Relaxed point defects in ScSiSe3 (P-31m)

Each is one defect in a periodic cell, named by the atoms that it adds and removes. Nearby atoms may have rearranged, and its site needn't be the most stable one. Unless it was free, the lattice is the bulk crystal's, which may come from another functional.

Si in place of one Se atom (Sc12Se35Si13, charge +4), loosely relaxed in r2SCAN+rVV10:
60
Lattice="9.7324 5.619 0 0 11.238 0 0 0 13.3755" pbc="T T T"
Sc 6.578 7.499 0.074
Sc 6.525 14.897 0.106
Si 9.068 5.594 0.826
Si 3.313 5.542 1.058
Si 6.494 11.273 1.092
Se 2.178 3.637 1.624
Se 2.191 7.496 1.613
Se 5.353 9.344 1.631
Se 5.476 5.603 1.739
Se 8.705 11.235 1.703
Se 5.255 13.087 1.721
Se 8.645 7.559 1.788
Se 8.652 14.863 1.783
Si 3.135 9.456 3.547
Se 1.077 1.995 4.926
Se 4.269 3.8 4.914
Se 0.907 5.715 4.912
Se 7.483 5.685 4.924
Se 7.542 9.347 4.904
Se 4.191 7.677 4.958
Se 4.225 11.264 5.031
Se 7.522 13.194 4.956
Se 1.053 9.397 5.078
Si 3.078 5.65 5.51
Si 9.663 5.775 5.56
Si 6.506 11.248 5.556
Sc 6.409 3.819 6.647
Sc 3.17 1.993 6.707
Sc 6.511 7.565 6.7
Sc 9.665 9.441 6.668
Sc 9.627 13.117 6.767
Sc 3.158 9.458 6.959
Si 3.192 5.723 7.765
Si 9.669 5.695 7.811
Si 6.431 11.306 7.806
Se 5.393 5.705 8.337
Se 2.092 3.812 8.368
Se 8.577 7.614 8.42
Se 5.381 9.382 8.443
Se 8.629 11.275 8.436
Se 5.325 13.215 8.37
Se 8.556 15.035 8.395
Se 2.053 7.566 8.471
Se 2.124 11.377 8.471
Se 4.544 3.755 11.514
Se 4.516 7.43 11.54
Se 1.212 9.233 11.534
Se 1.198 1.948 11.582
Se 1.095 5.588 11.607
Se 7.617 9.288 11.639
Se 4.298 11.215 11.617
Se 7.605 13.136 11.647
Se 7.806 5.558 11.977
Si 3.315 5.584 12.18
Si 6.523 11.203 12.224
Si 0.462 11.197 12.266
Sc 3.41 2.056 13.102
Sc 3.405 9.157 13.098
Sc 0.011 3.773 13.341
Sc 0.015 7.427 13.307

Si in place of one Se atom (Sc12Se35Si13, charge +6), loosely relaxed in r2SCAN+rVV10:
60
Lattice="9.7324 5.619 0 0 11.238 0 0 0 13.3755" pbc="T T T"
Sc 9.626 9.486 0.014
Sc 6.453 7.565 0.124
Sc 9.591 13.146 0.052
Sc 6.388 3.76 0.192
Si 8.936 5.683 0.86
Si 3.245 5.696 1.16
Si 6.344 11.446 1.235
Se 2.067 3.806 1.689
Se 4.991 9.535 1.712
Se 5.395 5.727 1.848
Se 2.175 7.718 1.769
Se 8.518 7.661 1.817
Se 8.56 11.304 1.795
Se 5.097 13.237 1.825
Se 8.533 14.962 1.849
Si 3.478 9.162 3.651
Se 1.226 1.956 4.818
Se 1.001 5.634 4.815
Se 7.643 9.226 4.836
Se 1.333 9.378 4.842
Se 4.373 3.678 4.866
Se 7.631 5.592 4.868
Se 4.31 11.069 4.893
Se 7.603 13.108 4.877
Se 4.363 7.493 4.991
Si 0.097 0.119 5.425
Si 3.137 5.476 5.478
Si 6.624 11.134 5.454
Sc 0.04 3.736 6.582
Sc 6.512 14.967 6.598
Sc 3.256 1.927 6.683
Sc 6.686 7.459 6.697
Sc 9.725 13.025 6.656
Sc 3.302 9.344 6.977
Si 3.295 5.635 7.729
Si 0.102 11.185 7.696
Si 6.5 11.227 7.718
Se 2.172 3.73 8.325
Se 5.497 5.623 8.293
Se 8.758 7.489 8.338
Se 8.716 11.202 8.311
Se 5.424 13.133 8.316
Se 8.686 14.938 8.282
Se 2.117 7.471 8.404
Se 5.516 9.292 8.413
Se 2.259 11.283 8.425
Se 4.428 7.515 11.542
Se 1.082 2.044 11.609
Se 4.403 3.864 11.611
Se 1.001 9.296 11.551
Se 4.173 11.339 11.642
Se 0.982 5.724 11.71
Se 7.476 9.372 11.723
Se 7.463 13.179 11.796
Se 7.659 5.649 12.046
Si 3.201 5.718 12.269
Si 6.355 11.243 12.343
Si 0.339 11.299 12.301
Sc 3.223 9.26 12.977
Sc 3.259 2.164 13.177

Si in place of one Se atom (Sc12Se35Si13, charge -2), relaxed in r2SCAN+rVV10:
60
Lattice="9.7324 5.619 0 0 11.238 0 0 0 13.3755" pbc="T T T"
Sc 6.464 3.736 0.02
Sc 6.505 7.461 0.011
Sc 0.002 3.691 0.06
Sc 0.01 7.497 0.063
Sc 3.221 9.395 0.068
Sc 3.281 13.048 0.09
Si 3.23 5.617 1.154
Si 6.51 11.222 1.154
Si 0.119 11.233 1.324
Se 2.159 3.694 1.748
Se 5.438 5.608 1.743
Se 8.571 7.518 1.733
Se 5.434 9.302 1.733
Se 8.578 14.937 1.707
Se 2.149 7.533 1.766
Se 8.712 11.218 1.754
Si 2.313 11.252 1.757
Se 5.457 13.144 1.768
Se 4.344 3.708 4.943
Se 1.047 5.619 4.938
Se 7.534 5.618 4.946
Se 1.117 9.339 4.919
Se 7.581 9.323 4.942
Se 4.256 11.232 4.937
Se 1.104 1.916 4.952
Se 4.35 7.525 4.966
Se 7.582 13.151 4.963
Si 0.009 11.238 5.524
Si 6.462 11.233 5.519
Si 3.245 5.615 5.553
Sc 0.019 7.503 6.642
Sc 6.469 3.756 6.665
Sc 6.502 7.492 6.673
Sc 3.217 9.371 6.669
Sc 9.713 9.38 6.654
Sc 3.252 13.102 6.665
Si 0.009 0.015 7.771
Si 3.241 5.632 7.799
Si 6.479 11.253 7.767
Se 2.134 3.719 8.359
Se 5.45 5.628 8.385
Se 2.133 7.533 8.387
Se 8.642 7.535 8.392
Se 5.386 9.34 8.369
Se 2.203 11.248 8.396
Se 8.693 11.256 8.355
Se 5.383 13.16 8.387
Se 8.637 14.963 8.358
Se 1.105 1.877 11.728
Se 4.34 3.704 11.669
Se 1.03 5.601 11.714
Se 7.571 5.578 11.743
Se 4.344 7.501 11.694
Se 1.09 9.302 11.707
Se 7.611 9.303 11.675
Se 4.314 11.215 11.667
Se 7.602 13.114 11.698
Si 3.247 5.597 12.283
Si 6.497 11.204 12.281
Si 0.053 11.208 12.44

Si in place of one Se atom (Sc12Se35Si13, charge +3, atomic moments summing to 0.6 μB), relaxed in r2SCAN+rVV10:
60
Lattice="9.7324 5.619 0 0 11.238 0 0 0 13.3755" pbc="T T T"
Sc 6.551 7.481 0.073
Sc 6.517 14.911 0.102
Si 9.03 5.597 0.804
Si 3.315 5.544 1.096
Si 6.486 11.286 1.128
Se 2.165 3.646 1.645
Se 2.19 7.507 1.651
Se 5.342 9.332 1.655
Se 8.7 11.239 1.722
Se 5.254 13.107 1.739
Se 5.473 5.602 1.761
Se 8.644 7.563 1.785
Se 8.649 14.868 1.789
Si 3.191 9.401 3.422
Se 1.08 1.987 4.927
Se 4.278 3.791 4.906
Se 0.919 5.706 4.904
Se 7.486 5.687 4.925
Se 4.202 7.67 4.942
Se 7.55 9.354 4.903
Se 4.242 11.261 5.005
Se 7.533 13.2 4.952
Se 1.053 9.388 5.061
Si 3.092 5.646 5.495
Si 6.506 11.258 5.548
Si 9.673 5.754 5.552
Sc 6.418 3.818 6.641
Sc 3.188 1.981 6.689
Sc 6.517 7.57 6.689
Sc 9.675 9.443 6.663
Sc 9.641 13.122 6.749
Sc 3.159 9.465 6.914
Si 3.201 5.724 7.751
Si 9.675 5.694 7.802
Si 6.443 11.309 7.797
Se 5.4 5.706 8.326
Se 2.105 3.81 8.351
Se 2.066 7.572 8.447
Se 8.586 7.615 8.411
Se 5.379 9.389 8.423
Se 8.638 11.277 8.429
Se 5.333 13.216 8.368
Se 8.564 15.031 8.389
Se 2.132 11.371 8.455
Se 4.517 3.756 11.526
Se 4.499 7.424 11.533
Se 1.2 1.963 11.604
Se 1.09 5.593 11.615
Se 1.194 9.222 11.554
Se 7.604 9.286 11.668
Se 4.28 11.218 11.662
Se 7.599 13.133 11.669
Se 7.804 5.562 11.973
Si 3.298 5.59 12.21
Si 0.463 11.202 12.263
Si 6.51 11.201 12.251
Sc 3.402 2.062 13.142
Sc 3.394 9.149 13.106
Sc 9.73 13.052 13.33
Sc 9.718 9.398 13.357

Si in place of one Se atom (Sc12Se35Si13, charge +1, atomic moments summing to 0.5 μB), relaxed in r2SCAN+rVV10:
60
Lattice="9.7324 5.619 0 0 11.238 0 0 0 13.3755" pbc="T T T"
Sc 9.716 13.052 0.035
Sc 6.494 14.948 0.018
Sc 6.501 7.439 0.063
Sc 9.687 9.315 0.062
Sc 3.252 9.257 0.173
Si 3.256 5.521 1.148
Si 6.468 11.194 1.153
Si 9.676 16.788 1.481
Se 2.149 3.59 1.699
Se 5.276 13.073 1.704
Se 8.497 14.816 1.746
Se 5.444 5.551 1.76
Se 2.108 7.399 1.791
Se 8.554 7.538 1.811
Se 5.418 9.276 1.791
Se 8.67 11.207 1.762
Si 2.021 10.694 2.475
Se 1.215 9.568 4.6
Se 1.13 2.026 4.916
Se 4.365 3.75 4.915
Se 1.052 5.683 4.928
Se 7.534 5.674 4.882
Se 4.356 7.571 4.921
Se 7.619 9.366 4.927
Se 4.339 11.315 4.929
Se 7.628 13.198 4.946
Si 0.006 0.128 5.439
Si 3.261 5.657 5.52
Si 6.54 11.278 5.534
Sc 6.494 3.807 6.633
Sc 6.518 7.525 6.628
Sc 3.307 9.435 6.608
Sc 3.278 1.933 6.658
Sc 0.011 3.789 6.65
Sc 9.718 13.06 6.687
Si 0.055 11.268 7.695
Si 3.268 5.682 7.762
Si 6.494 11.306 7.776
Se 8.664 7.536 8.333
Se 2.153 7.614 8.318
Se 5.409 9.381 8.346
Se 2.234 11.266 8.337
Se 8.682 14.992 8.299
Se 2.165 3.774 8.365
Se 5.47 5.675 8.369
Se 8.706 11.266 8.393
Se 5.405 13.217 8.383
Se 4.413 3.76 11.552
Se 1.013 5.561 11.678
Se 4.328 7.494 11.74
Se 7.579 9.267 11.67
Se 4.235 11.155 11.749
Se 7.565 13.078 11.677
Se 1.08 1.814 11.786
Se 7.631 5.58 11.799
Se 1.135 9.297 11.803
Si 3.212 5.59 12.277
Si 6.475 11.165 12.286
Si 0.068 11.153 12.564
Sc 3.353 2.016 13.173

Si in place of one Se atom (Sc12Se35Si13, charge +5, atomic moments summing to 0.6 μB), loosely relaxed in r2SCAN+rVV10:
60
Lattice="9.7324 5.619 0 0 11.238 0 0 0 13.3755" pbc="T T T"
Sc 6.46 7.573 0.105
Sc 6.397 3.753 0.157
Si 8.943 5.68 0.845
Si 3.221 5.672 1.108
Si 6.37 11.404 1.158
Se 2.071 3.774 1.665
Se 2.128 7.666 1.683
Se 5.134 9.473 1.657
Se 5.376 5.712 1.806
Se 8.528 7.653 1.807
Se 8.58 11.31 1.756
Se 5.12 13.196 1.775
Se 8.535 14.953 1.818
Si 3.379 9.246 3.632
Se 1.003 5.634 4.848
Se 1.2 1.923 4.864
Se 4.373 3.701 4.885
Se 7.599 5.601 4.898
Se 7.643 9.245 4.865
Se 7.611 13.107 4.911
Se 4.328 7.538 4.992
Se 1.227 9.34 4.993
Se 4.315 11.126 4.954
Si 0.058 0.091 5.499
Si 3.152 5.514 5.493
Si 6.616 11.148 5.502
Sc 0.042 3.741 6.613
Sc 6.514 14.969 6.618
Sc 3.266 1.921 6.685
Sc 0 7.415 6.698
Sc 6.655 7.471 6.705
Sc 3.277 9.361 6.983
Si 3.295 5.632 7.747
Si 0.061 11.223 7.757
Si 6.52 11.231 7.758
Se 2.181 3.725 8.341
Se 5.495 5.621 8.318
Se 5.424 13.136 8.339
Se 8.673 14.947 8.33
Se 2.136 7.471 8.439
Se 8.716 7.528 8.386
Se 5.503 9.303 8.425
Se 8.726 11.199 8.366
Se 2.237 11.299 8.446
Se 4.424 7.503 11.53
Se 1.045 9.309 11.537
Se 1.085 2.04 11.597
Se 4.416 3.846 11.565
Se 4.189 11.329 11.629
Se 0.983 5.696 11.65
Se 7.493 9.378 11.691
Se 7.485 13.217 11.71
Se 7.677 5.644 12.019
Si 3.201 5.689 12.223
Si 0.349 11.292 12.289
Si 6.394 11.283 12.28
Sc 3.264 9.248 13.013
Sc 3.274 2.155 13.147
Sc 9.635 9.486 13.372
Sc 9.612 13.134 13.365

Si in place of one Se atom (Sc12Se35Si13, charge -1, atomic moments summing to 0.4 μB), loosely relaxed in r2SCAN+rVV10:
60
Lattice="9.7324 5.619 0 0 11.238 0 0 0 13.3755" pbc="T T T"
Sc 6.479 3.75 0.023
Sc 6.503 7.458 0.016
Sc 3.242 9.37 0.035
Sc 3.292 13.076 0.018
Sc 0.007 3.702 0.063
Sc 0.031 7.499 0.073
Si 6.507 11.223 1.145
Si 3.235 5.614 1.155
Si 0.054 11.249 1.352
Se 2.169 3.679 1.736
Se 5.439 5.607 1.749
Se 5.423 9.309 1.729
Si 2.28 11.232 1.694
Se 8.564 14.928 1.729
Se 2.165 7.533 1.773
Se 8.554 7.535 1.764
Se 8.708 11.229 1.757
Se 5.419 13.132 1.752
Se 4.348 3.707 4.941
Se 1.038 5.616 4.946
Se 7.525 5.615 4.949
Se 1.105 9.333 4.924
Se 7.583 9.328 4.937
Se 4.273 11.234 4.94
Se 1.1 1.905 4.951
Se 4.349 7.524 4.97
Se 7.582 13.146 4.961
Si 3.242 5.612 5.544
Si 0 11.233 5.54
Si 6.478 11.233 5.54
Sc 6.471 3.753 6.67
Sc 0.014 7.496 6.652
Sc 6.508 7.493 6.67
Sc 3.218 9.367 6.669
Sc 9.709 9.372 6.661
Sc 3.255 13.112 6.667
Si 0.007 0.014 7.785
Si 3.244 5.632 7.787
Si 6.484 11.252 7.782
Se 2.135 3.723 8.366
Se 5.448 5.628 8.388
Se 2.132 7.532 8.397
Se 8.633 7.535 8.395
Se 5.384 9.339 8.367
Se 2.209 11.247 8.391
Se 8.691 11.25 8.374
Se 5.381 13.154 8.394
Se 8.635 14.959 8.365
Se 4.356 3.71 11.646
Se 4.326 11.208 11.643
Se 1.088 1.88 11.717
Se 1.037 5.605 11.715
Se 7.591 5.587 11.738
Se 4.357 7.493 11.687
Se 1.092 9.319 11.712
Se 7.616 9.3 11.68
Se 7.615 13.123 11.711
Si 3.253 5.594 12.283
Si 6.508 11.207 12.274
Si 0.056 11.217 12.455

Se in place of one Sc atom (Sc11Se37Si12, charge +1), relaxed in r2SCAN+rVV10:
60
Lattice="9.7324 5.619 0 0 11.238 0 0 0 13.3755" pbc="T T T"
Sc 0.018 7.52 0.002
Sc 3.234 9.371 0.012
Si 0.016 0.031 1.105
Si 3.222 5.632 1.132
Si 6.508 11.219 1.125
Se 2.128 3.705 1.736
Se 5.436 5.606 1.719
Se 2.133 7.539 1.736
Se 8.623 7.57 1.713
Se 5.397 9.322 1.712
Se 8.735 11.232 1.727
Se 2.207 11.259 1.717
Se 5.423 13.133 1.727
Se 8.637 14.981 1.7
Se 4.335 3.708 4.943
Se 7.532 5.62 4.948
Se 1.103 1.906 4.984
Se 1.037 5.616 4.967
Se 4.343 7.529 4.991
Se 1.104 9.325 4.965
Se 7.588 9.32 4.955
Se 4.282 11.226 4.97
Se 7.592 13.132 4.969
Si 3.239 5.614 5.566
Si 0 11.232 5.565
Si 6.486 11.224 5.565
Sc 6.472 3.751 6.67
Sc 0.018 7.486 6.688
Sc 6.508 7.486 6.686
Sc 3.227 9.373 6.703
Sc 9.712 9.37 6.687
Sc 3.262 13.103 6.687
Si 3.248 5.621 7.809
Si 9.73 5.627 7.809
Si 6.494 11.247 7.809
Se 2.144 3.71 8.389
Se 5.452 5.618 8.402
Se 2.144 7.523 8.43
Se 8.629 7.532 8.416
Se 5.396 9.334 8.405
Se 8.695 11.245 8.412
Se 2.197 11.25 8.428
Se 5.391 13.155 8.409
Se 8.625 14.951 8.385
Se 1.101 1.926 11.632
Se 4.333 3.693 11.647
Se 7.517 5.611 11.641
Se 1.105 9.34 11.645
Se 1.009 5.605 11.651
Se 4.325 7.507 11.671
Se 7.619 9.292 11.657
Se 4.319 11.208 11.653
Se 7.608 13.139 11.659
Si 9.715 5.627 12.234
Si 3.228 5.588 12.26
Si 6.518 11.233 12.256
Sc 6.475 3.74 13.36
Sc 6.468 7.46 13.372
Se 9.725 9.362 13.372
Sc 3.276 13.098 13.374

Se in place of one Sc atom (Sc11Se37Si12, charge -1), relaxed in r2SCAN+rVV10:
60
Lattice="9.7324 5.619 0 0 11.238 0 0 0 13.3755" pbc="T T T"
Sc 3.041 2.02 0.039
Sc 6.44 3.731 0.024
Sc 9.694 12.965 0.11
Si 0 11.203 1.052
Si 6.489 11.291 1.119
Si 3.329 5.703 1.232
Se 8.77 7.555 1.605
Se 5.58 5.749 1.674
Se 2.164 7.605 1.74
Se 5.39 9.346 1.663
Se 2.17 11.265 1.701
Se 5.287 13.169 1.694
Se 8.633 14.942 1.704
Se 8.607 11.297 1.841
Se 2.348 3.899 2.111
Se 1.099 1.908 4.99
Se 4.364 3.709 4.996
Se 1.026 5.637 4.994
Se 7.524 5.622 4.963
Se 4.331 7.518 4.97
Se 1.096 9.328 4.957
Se 7.584 9.326 4.952
Se 4.281 11.239 4.962
Se 7.578 13.155 4.999
Si 3.233 5.611 5.575
Si 6.484 11.232 5.564
Si 9.727 16.851 5.561
Sc 6.479 3.755 6.708
Sc -0.001 7.5 6.697
Sc 6.485 7.497 6.674
Sc 3.225 9.368 6.674
Sc 9.706 9.379 6.685
Sc 3.263 13.11 6.691
Si 3.243 5.633 7.816
Si 9.726 5.634 7.803
Si 6.487 11.247 7.809
Se 2.14 3.717 8.386
Se 5.445 5.631 8.412
Se 2.135 7.535 8.418
Se 8.605 7.537 8.385
Se 5.366 9.339 8.369
Se 2.2 11.236 8.402
Se 8.691 11.248 8.411
Se 5.384 13.148 8.427
Se 8.633 14.965 8.409
Se 1.029 1.673 11.319
Se 7.412 9.373 11.472
Se 7.467 5.562 11.62
Se 4.315 3.71 11.681
Se 1.101 5.479 11.72
Se 4.33 7.524 11.673
Se 1.061 9.173 11.663
Se 4.199 11.348 11.724
Se 7.584 13.135 11.711
Si 6.431 11.219 12.249
Si 9.67 16.714 12.168
Si 3.279 5.62 12.343
Se 0.621 3.329 13.264
Sc 6.573 7.606 13.254
Sc 3.225 9.415 13.359

Se in place of one Sc atom (Sc11Se37Si12, charge -3), loosely relaxed in r2SCAN+rVV10:
60
Lattice="9.7324 5.619 0 0 11.238 0 0 0 13.3755" pbc="T T T"
Sc 6.491 3.753 0.005
Sc 0.034 7.313 0.023
Sc 6.583 7.528 0.008
Se 8.709 8.778 0.004
Sc 3.25 9.378 0.002
Si 3.267 5.552 1.128
Si 6.573 11.235 1.095
Si 9.731 5.631 1.164
Se 5.337 13.122 1.595
Se 5.488 5.628 1.701
Se 2.188 7.507 1.717
Se 5.387 9.368 1.708
Se 2.223 11.247 1.708
Se 8.695 14.898 1.66
Se 2.211 3.713 1.801
Se 8.612 11.462 1.961
Se 8.605 7.32 2.134
Se 1.118 9.346 4.939
Se 4.321 11.259 4.946
Se 1.138 1.921 5.003
Se 4.391 3.716 4.979
Se 1.072 5.634 4.972
Se 7.546 5.615 5.011
Se 4.379 7.527 4.973
Se 7.618 9.345 4.968
Se 7.61 13.185 5.017
Si 3.276 5.618 5.568
Si 0.028 11.248 5.576
Si 6.517 11.254 5.554
Sc 3.252 9.383 6.649
Sc 0.016 3.772 6.685
Sc 6.495 3.765 6.731
Sc 0.043 7.513 6.679
Sc 6.528 7.506 6.687
Sc 3.296 13.117 6.691
Si 0.038 0.027 7.819
Si 3.269 5.652 7.814
Si 6.518 11.264 7.798
Se 2.174 3.732 8.383
Se 5.469 5.654 8.425
Se 2.169 7.566 8.4
Se 8.66 7.551 8.398
Se 5.395 9.353 8.351
Se 2.252 11.247 8.376
Se 8.725 11.271 8.384
Se 5.415 13.155 8.438
Se 8.673 14.973 8.405
Se 7.42 9.417 11.227
Se 1.247 1.709 11.393
Se 1.075 5.65 11.567
Se 4.352 3.75 11.655
Se 7.556 5.588 11.658
Se 4.372 7.542 11.701
Se 4.274 11.298 11.703
Se 7.6 13.16 11.671
Se 1.06 9.287 11.769
Si 6.501 11.224 12.197
Si 0.033 0.054 12.263
Si 3.19 5.653 12.253
Sc 3.112 1.974 13.343

Se in place of one Sc atom (Sc11Se37Si12, charge -2, atomic moments summing to 0.6 μB), loosely relaxed in r2SCAN+rVV10:
60
Lattice="9.7324 5.619 0 0 11.238 0 0 0 13.3755" pbc="T T T"
Sc 3.111 1.981 0.035
Sc 6.485 3.764 0.015
Sc 6.611 7.544 0.013
Se 8.805 8.848 0.029
Si 3.266 5.575 1.123
Si 6.506 11.269 1.078
Si 0.018 11.177 1.178
Se 5.491 5.655 1.694
Se 2.165 7.517 1.693
Se 5.399 9.366 1.69
Se 2.234 11.206 1.723
Se 5.339 13.147 1.662
Se 8.693 14.833 1.666
Se 2.217 3.739 1.825
Se 8.626 11.319 1.817
Se 8.644 7.283 2.113
Se 1.121 9.349 4.942
Se 1.143 1.92 5.008
Se 4.385 3.721 4.976
Se 1.065 5.634 4.963
Se 7.544 5.613 5
Se 4.372 7.532 4.976
Se 7.618 9.343 4.964
Se 4.314 11.256 4.957
Se 7.615 13.168 4.991
Si 3.268 5.623 5.565
Si 0.025 11.249 5.572
Si 6.515 11.251 5.558
Sc 0.018 3.771 6.686
Sc 6.497 3.759 6.714
Sc 0.049 7.513 6.676
Sc 6.528 7.503 6.687
Sc 3.248 9.388 6.663
Sc 3.297 13.124 6.696
Si 0.037 0.025 7.815
Si 3.273 5.646 7.811
Si 6.523 11.262 7.801
Se 2.174 3.73 8.39
Se 5.474 5.646 8.421
Se 8.657 7.548 8.405
Se 2.175 7.559 8.399
Se 5.397 9.353 8.358
Se 2.242 11.255 8.403
Se 8.731 11.273 8.382
Se 5.417 13.156 8.431
Se 8.667 14.972 8.399
Se 7.414 9.461 11.275
Se 1.127 1.801 11.534
Se 1.105 5.646 11.535
Se 4.349 3.722 11.676
Se 7.565 5.605 11.683
Se 4.407 7.534 11.705
Se 1.084 9.282 11.703
Se 4.217 11.324 11.684
Se 7.578 13.183 11.657
Si 3.214 5.645 12.248
Si 6.44 11.278 12.185
Si 0.035 11.233 12.283
Sc 0.051 7.317 13.324
Sc 3.259 9.365 13.36

Se in place of one Si atom (Sc12Se37Si11, charge +2), loosely relaxed in r2SCAN+rVV10:
60
Lattice="9.7324 5.619 0 0 11.238 0 0 0 13.3755" pbc="T T T"
Si 3.236 5.637 1.094
Si 6.49 11.241 1.107
Se 0.004 0.02 1.423
Se 2.134 3.724 1.675
Se 5.439 5.63 1.691
Se 2.134 7.533 1.714
Se 8.507 7.751 1.741
Se 5.405 9.334 1.738
Se 8.681 11.223 1.735
Se 2.512 11.257 1.738
Se 5.396 13.14 1.749
Se 8.459 14.704 1.711
Se 4.341 3.704 4.947
Se 7.531 5.612 4.937
Se 1.096 9.327 4.94
Se 1.102 1.896 4.96
Se 1.04 5.611 4.957
Se 4.347 7.518 4.978
Se 7.588 9.325 4.964
Se 4.288 11.23 4.956
Se 7.591 13.134 4.977
Si 3.24 5.608 5.548
Si 6.484 11.229 5.54
Si 9.726 16.851 5.546
Sc 6.468 3.762 6.672
Sc 0.024 7.483 6.683
Sc 6.501 7.474 6.684
Sc 3.222 9.368 6.677
Sc 9.724 9.371 6.681
Sc 3.256 13.105 6.678
Si 0.002 0.005 7.815
Si 3.25 5.624 7.813
Si 6.49 11.246 7.82
Se 2.14 3.715 8.39
Se 5.453 5.624 8.41
Se 2.147 7.533 8.412
Se 8.631 7.531 8.413
Se 5.386 9.339 8.382
Se 2.203 11.243 8.401
Se 8.686 11.244 8.403
Se 5.39 13.153 8.401
Se 8.628 14.954 8.383
Se 4.343 3.711 11.589
Se 1.038 5.617 11.596
Se 4.346 7.524 11.61
Se 7.584 9.325 11.62
Se 4.286 11.229 11.621
Se 7.583 13.13 11.635
Se 1.076 1.848 11.762
Se 7.578 5.61 11.758
Se 1.075 9.36 11.755
Si 3.238 5.615 12.214
Si 6.48 11.231 12.194
Si 9.729 16.843 12.416
Sc 6.417 3.731 13.347
Sc 0.01 7.441 13.348
Sc 6.452 7.5 13.34
Sc 3.265 9.34 13.34
Sc 9.725 9.411 13.333
Sc 3.289 13.133 13.345

Se in place of one Si atom (Sc12Se37Si11, charge -2), loosely relaxed in r2SCAN+rVV10:
60
Lattice="9.7324 5.619 0 0 11.238 0 0 0 13.3755" pbc="T T T"
Sc 6.553 7.547 0.125
Sc 9.656 9.346 0.105
Sc 9.679 13.24 0.129
Sc 3.08 9.498 0.171
Si 3.223 5.656 1.149
Si 6.487 11.232 1.147
Se 0.505 10.436 1.464
Se 8.582 7.643 1.609
Se 2.161 3.742 1.721
Se 5.41 5.633 1.742
Se 2.767 11.589 1.746
Se 5.381 13.168 1.733
Se 8.105 14.621 1.704
Se 2.115 7.531 1.815
Se 5.377 9.347 1.761
Se 8.673 11.231 1.769
Se 7.528 5.609 4.943
Se 7.597 9.313 4.943
Se 1.105 1.902 4.965
Se 4.349 3.701 4.963
Se 1.041 5.61 4.973
Se 4.347 7.52 4.991
Se 1.103 9.323 4.954
Se 4.296 11.225 4.992
Se 7.592 13.13 5.012
Si 9.728 16.852 5.542
Si 3.245 5.606 5.567
Si 6.5 11.209 5.58
Sc 6.477 3.751 6.683
Sc 0.022 7.484 6.692
Sc 6.517 7.483 6.674
Sc 3.229 9.367 6.692
Sc 9.714 9.359 6.676
Sc 3.259 13.102 6.683
Si 0.003 0.007 7.789
Si 3.25 5.622 7.811
Si 6.499 11.236 7.82
Se 2.137 3.71 8.382
Se 5.458 5.629 8.401
Se 2.149 7.527 8.419
Se 8.635 7.526 8.412
Se 5.391 9.319 8.384
Se 2.202 11.243 8.401
Se 8.705 11.234 8.406
Se 5.39 13.147 8.402
Se 8.633 14.956 8.381
Se 4.274 3.847 11.552
Se 1.069 9.349 11.645
Se 4.283 11.246 11.633
Se 7.546 13.141 11.638
Se 0.972 5.683 11.725
Se 7.576 9.345 11.65
Se 4.312 7.625 11.757
Se 1.045 1.798 11.851
Se 7.649 5.613 11.859
Si 3.174 5.737 12.278
Si 6.468 11.238 12.265
Si 0.055 11.141 12.656
Sc 3.307 1.968 13.266
Sc 6.369 3.768 13.293

Se in place of one Si atom (Sc12Se37Si11, charge +1, atomic moments summing to 0.7 μB), relaxed in r2SCAN+rVV10:
60
Lattice="9.7324 5.619 0 0 11.238 0 0 0 13.3755" pbc="T T T"
Si 3.24 5.641 1.088
Si 6.488 11.229 1.092
Se 0.009 0.02 1.51
Se 2.143 3.724 1.661
Se 5.441 5.623 1.688
Se 2.134 7.537 1.707
Se 8.522 7.775 1.726
Se 5.402 9.326 1.731
Se 8.679 11.207 1.727
Se 2.523 11.296 1.715
Se 5.385 13.125 1.732
Se 8.427 14.664 1.685
Se 4.344 3.702 4.945
Se 7.533 5.614 4.937
Se 1.097 9.327 4.933
Se 1.098 1.899 4.957
Se 1.041 5.612 4.956
Se 4.345 7.522 4.972
Se 7.589 9.323 4.963
Se 4.289 11.232 4.965
Se 7.589 13.14 4.978
Si 3.243 5.608 5.553
Si 6.488 11.23 5.554
Si 9.729 16.849 5.554
Sc 6.471 3.759 6.672
Sc 0.022 7.487 6.676
Sc 6.502 7.477 6.678
Sc 3.222 9.367 6.675
Sc 9.723 9.367 6.678
Sc 3.253 13.107 6.676
Si 3.245 5.626 7.802
Si 9.731 5.625 7.805
Si 6.486 11.245 7.808
Se 2.141 3.712 8.385
Se 5.45 5.623 8.401
Se 2.143 7.535 8.408
Se 8.63 7.532 8.41
Se 5.385 9.331 8.376
Se 2.201 11.241 8.399
Se 8.688 11.241 8.39
Se 5.385 13.155 8.395
Se 8.63 14.951 8.384
Se 4.341 3.724 11.576
Se 1.04 5.625 11.594
Se 4.349 7.537 11.621
Se 7.583 9.321 11.609
Se 4.288 11.225 11.61
Se 7.581 13.127 11.619
Se 1.066 1.832 11.781
Se 7.595 5.605 11.789
Se 1.067 9.372 11.793
Si 3.24 5.625 12.216
Si 6.483 11.226 12.197
Si 9.73 16.841 12.506
Sc 6.419 3.717 13.341
Sc 6.462 7.504 13.348
Sc 9.725 9.414 13.321
Sc 3.299 13.139 13.321
Sc 3.269 9.355 13.358
Sc 9.727 13.057 13.358
